Relaxed structures: GaAs0.6875P0.3125/ZnSe on Ge(110)

Each layer is strained to the substrate's lattice, and an alloy is one quasirandom cell.

A superlattice of the two layers (As22Ga32P10Se32Zn32), relaxed in r2SCAN:
128
Lattice="7.9903 0 0 0 11.3 0 0 0 31.6583" pbc="T T T"
As 1.997 4.279 0.957
As 5.991 4.279 0.957
Ga 7.989 5.667 1.038
As 1.997 9.923 0.963
P 5.992 9.935 0.999
Ga 4.035 11.267 1.024
Ga 7.949 11.266 1.047
Ga 3.994 5.668 1.063
As 4 1.456 2.945
Ga 1.999 2.877 2.944
As 7.984 7.183 2.945
As 7.982 1.458 2.978
Ga 5.988 2.887 2.952
As 3.999 7.18 2.984
Ga 1.994 8.597 3.002
Ga 5.993 8.623 2.974
As 1.995 4.304 4.93
As 5.991 4.307 4.93
Ga 7.983 5.72 4.902
P 1.996 9.959 4.941
P 5.99 9.959 4.942
Ga 3.995 11.284 4.908
Ga 7.986 0.011 4.972
Ga 3.999 5.742 4.974
Ga 2.041 8.533 6.839
P 7.979 1.443 6.871
As 4 1.453 6.858
Ga 1.946 2.821 6.876
Ga 6.038 2.833 6.87
P 4 7.165 6.87
As 7.982 7.169 6.858
Ga 5.946 8.565 6.875
Ga 4.04 0.021 8.825
Ga 7.942 0.041 8.784
As 1.996 4.304 8.822
As 5.991 4.306 8.826
Ga 7.989 5.728 8.826
Ga 3.993 5.752 8.782
As 1.997 9.959 8.826
P 5.989 9.955 8.815
As 4.003 1.442 10.802
As 7.98 1.443 10.796
Ga 2.001 2.86 10.795
Ga 5.986 2.878 10.813
As 4.003 7.165 10.793
As 7.98 7.167 10.797
Ga 1.992 8.575 10.842
Ga 5.995 8.616 10.787
Ga 7.988 0.018 12.803
As 1.997 4.311 12.767
As 5.992 4.314 12.786
Ga 3.997 5.748 12.796
Ga 7.987 5.726 12.763
P 1.997 9.964 12.773
P 5.992 9.964 12.753
Ga 3.995 11.291 12.772
Ga 2.036 8.477 14.61
Ga 5.955 8.471 14.593
P 0.001 1.427 14.71
As 3.994 1.414 14.744
Ga 1.958 2.766 14.653
Ga 6.032 2.761 14.661
As 0.002 7.125 14.738
P 3.994 7.14 14.701
Zn 3.996 5.705 16.546
Zn 0.002 0.037 16.576
Zn 0.001 5.65 16.642
Se 2.006 4.2 16.679
Se 5.986 4.2 16.683
Se 1.992 9.848 16.682
Se 6 9.848 16.668
Zn 3.995 11.286 16.671
Se 0.001 1.349 18.662
Se 3.997 1.35 18.705
Zn 2.001 2.76 18.677
Zn 5.992 2.76 18.678
Se 0.001 6.99 18.696
Se 3.997 6.99 18.654
Zn 1.996 8.398 18.669
Zn 5.996 8.401 18.662
Se 2 4.177 20.669
Se 5.994 4.177 20.669
Zn 0.002 5.586 20.689
Zn 3.998 5.59 20.66
Se 1.999 9.823 20.659
Se 5.995 9.822 20.659
Zn 0.002 11.238 20.66
Zn 3.998 11.233 20.689
Se 0.002 1.346 22.663
Se 3.998 1.348 22.679
Zn 2 2.76 22.664
Zn 5.995 2.76 22.662
Se 0.002 7.002 22.679
Se 3.998 7 22.662
Zn 2 8.413 22.659
Zn 5.995 8.415 22.664
Se 2 4.174 24.66
Se 5.995 4.174 24.656
Zn 0.002 5.586 24.671
Zn 3.998 5.589 24.664
Se 2 9.823 24.657
Se 5.996 9.821 24.669
Zn 0.002 11.236 24.665
Zn 3.999 11.233 24.673
Zn 5.994 2.758 26.648
Se 0.003 1.347 26.666
Se 3.996 1.348 26.666
Zn 2 2.763 26.656
Se 0.002 6.999 26.667
Se 3.996 6.998 26.667
Zn 1.999 8.411 26.653
Zn 5.995 8.409 26.672
Se 5.992 4.17 28.639
Se 1.998 9.817 28.648
Zn 3.999 11.219 28.649
Se 1.998 4.173 28.652
Zn 4 5.583 28.666
Zn 7.986 5.579 28.657
Se 5.994 9.81 28.677
Zn 7.987 11.222 28.656
Se 4.003 1.363 30.636
Se 7.974 7.039 30.638
Se 7.98 1.364 30.652
Zn 1.998 2.817 30.702
Zn 5.989 2.831 30.691
Se 4.011 7.041 30.655
Zn 1.995 8.469 30.705
Zn 5.996 8.533 30.792
